Relaxed crystal structures

ErNi6Si4 (P-6m2), relaxed in r2SCAN:
{"group": "P-6m2", "cell": {"a": 6.545, "c": 3.657}, "sites": [["Er", "1a", 0, 0, 0], ["Ni", "3j", 0.535, 0.465, 0], ["Ni", "3k", 0.2041, 0.7959, 0.5], ["Si", "1c", "1/3", "2/3", 0], ["Si", "3k", 0.8039, 0.1961, 0.5]]}

NiBeP (F-43m), relaxed in r2SCAN:
{"group": "F-43m", "cell": {"a": 5.126}, "sites": [["Be", "4b", 0.5, 0.5, 0.5], ["Ni", "4c", 0.25, 0.25, 0.25], ["P", "4a", 0, 0, 0]]}

Ni3Be2Si2 (R-3m), relaxed in r2SCAN:
{"group": "R-3m", "cell": {"a": 3.736, "c": 18.142}, "sites": [["Ni", "3a", 0, 0, 0], ["Ni", "6c", 0, 0, 0.2527], ["Be", "6c", 0, 0, 0.3769], ["Si", "6c", 0, 0, 0.1274]]}

Ni2Be2Si (P3m1), relaxed in r2SCAN:
{"group": "P3m1", "cell": {"a": 3.654, "c": 4.544}, "sites": [["Be", "1a", 0, 0, 0], ["Ni", "1b", "1/3", "2/3", 0.1147], ["Si", "1b", "1/3", "2/3", 0.6045], ["Ni", "1c", "2/3", "1/3", 0.8202], ["Be", "1c", "2/3", "1/3", 0.3221]]}

Ni2Be3Si (P-3m1), relaxed in r2SCAN:
{"group": "P-3m1", "cell": {"a": 3.723, "c": 4.626}, "sites": [["Si", "1a", 0, 0, 0], ["Ni", "2d", "1/3", "2/3", 0.173], ["Be", "2d", "1/3", "2/3", 0.658], ["Be", "1b", 0, 0, 0.5]]}

Ni2Be3Si (P-3m1), relaxed in PBEsol:
{"group": "P-3m1", "cell": {"a": 3.719, "c": 4.62}, "sites": [["Si", "1a", 0, 0, 0], ["Ni", "2d", "1/3", "2/3", 0.1741], ["Be", "2d", "1/3", "2/3", 0.6576], ["Be", "1b", 0, 0, 0.5]]}

Ni2Be3Si (P31m), relaxed in r2SCAN:
{"group": "P31m", "cell": {"a": 6.433, "c": 4.663}, "sites": [["Ni", "3c", 0.3157, 0, 0], ["Ni", "3c", 0.6495, 0, 0.3328], ["Be", "1a", 0, 0, 0.7326], ["Be", "2b", "1/3", "2/3", 0.6244], ["Be", "3c", 0.3197, 0, 0.5164], ["Be", "3c", 0.653, 0, 0.8153], ["Si", "1a", 0, 0, 0.2294], ["Si", "2b", "1/3", "2/3", 0.1275]]}

NiBeSi (Pnma), relaxed in PBEsol:
{"group": "Pnma", "cell": {"a": 4.524, "b": 3.701, "c": 7.3}, "sites": [["Be", "4c", 0.0778, 0.25, 0.6954], ["Si", "4c", 0.2035, 0.25, 0.0338], ["Ni", "4c", 0.7252, 0.25, 0.1545]]}

Ni2Be2Si (P-4c2), relaxed in r2SCAN:
{"group": "P-4c2", "cell": {"a": 5.193, "c": 7.773}, "sites": [["Ni", "2b", 0.5, 0.5, 0.25], ["Ni", "2c", 0, 0, 0], ["Ni", "4i", 0, 0.5, 0.1331], ["Si", "4e", 0.1788, 0.1788, 0.25], ["Be", "8j", 0.3522, 0.206, 0.5941]]}

Ni3Be2Si2 (R3m), relaxed in r2SCAN:
{"group": "R3m", "cell": {"a": 3.762, "c": 18.049}, "sites": [["Ni", "3a", 0, 0, 0], ["Be", "3a", 0, 0, 0.1304], ["Ni", "3a", 0, 0, 0.2539], ["Si", "3a", 0, 0, 0.3834], ["Be", "3a", 0, 0, 0.6144], ["Ni", "3a", 0, 0, 0.7465], ["Si", "3a", 0, 0, 0.8703]]}

Ni5Be4Si2 (P-3m1), relaxed in r2SCAN:
{"group": "P-3m1", "cell": {"a": 3.708, "c": 9.072}, "sites": [["Ni", "1a", 0, 0, 0], ["Be", "2d", "1/3", "2/3", 0.0798], ["Ni", "2d", "1/3", "2/3", 0.8336], ["Be", "2c", 0, 0, 0.2473], ["Ni", "2d", "1/3", "2/3", 0.3278], ["Si", "2d", "1/3", "2/3", 0.579]]}

Ni4Be3Si2 (R-3m), relaxed in PBEsol:
{"group": "R-3m", "cell": {"a": 3.712, "c": 22.734}, "sites": [["Be", "3a", 0, 0, 0], ["Ni", "6c", 0, 0, 0.098], ["Si", "6c", 0, 0, 0.1984], ["Ni", "6c", 0, 0, 0.3], ["Be", "6c", 0, 0, 0.3986]]}

Ni4Be5Si2 (P-3m1), relaxed in PBEsol:
{"group": "P-3m1", "cell": {"a": 3.678, "c": 9.086}, "sites": [["Be", "1a", 0, 0, 0], ["Be", "2d", "1/3", "2/3", 0.0778], ["Ni", "2d", "1/3", "2/3", 0.8337], ["Be", "2c", 0, 0, 0.2447], ["Ni", "2d", "1/3", "2/3", 0.3269], ["Si", "2d", "1/3", "2/3", 0.5796]]}

Ni3Be4Si2 (R3m), relaxed in PBEsol:
{"group": "R3m", "cell": {"a": 3.681, "c": 22.795}, "sites": [["Be", "3a", 0, 0, 0], ["Ni", "3a", 0, 0, 0.0968], ["Si", "3a", 0, 0, 0.1975], ["Ni", "3a", 0, 0, 0.2989], ["Be", "3a", 0, 0, 0.3971], ["Be", "3a", 0, 0, 0.6013], ["Be", "3a", 0, 0, 0.6994], ["Si", "3a", 0, 0, 0.8009], ["Ni", "3a", 0, 0, 0.9017]]}

Ni2Be3Si (R-3m), relaxed in r2SCAN:
{"group": "R-3m", "cell": {"a": 3.683, "c": 29.374}, "sites": [["Be", "6c", 0, 0, 0.0781], ["Be", "6c", 0, 0, 0.1533], ["Ni", "6c", 0, 0, 0.2291], ["Si", "6c", 0, 0, 0.3085], ["Ni", "6c", 0, 0, 0.3864], ["Be", "6c", 0, 0, 0.4618]]}

Ni2Be3Si (R3m), relaxed in r2SCAN:
{"group": "R3m", "cell": {"a": 4.233, "c": 10.498}, "sites": [["Ni", "3a", 0, 0, 0], ["Si", "3a", 0, 0, 0.2442], ["Ni", "3a", 0, 0, 0.6118], ["Be", "9b", 0.5007, 0.4993, 0.1131]]}

Ni2Be3Si (P3m1), relaxed in r2SCAN:
{"group": "P3m1", "cell": {"a": 3.736, "c": 4.585}, "sites": [["Be", "1a", 0, 0, 0], ["Be", "1a", 0, 0, 0.4775], ["Ni", "1b", "1/3", "2/3", 0.1895], ["Si", "1b", "1/3", "2/3", 0.6827], ["Ni", "1c", "2/3", "1/3", 0.8483], ["Be", "1c", "2/3", "1/3", 0.3419]]}
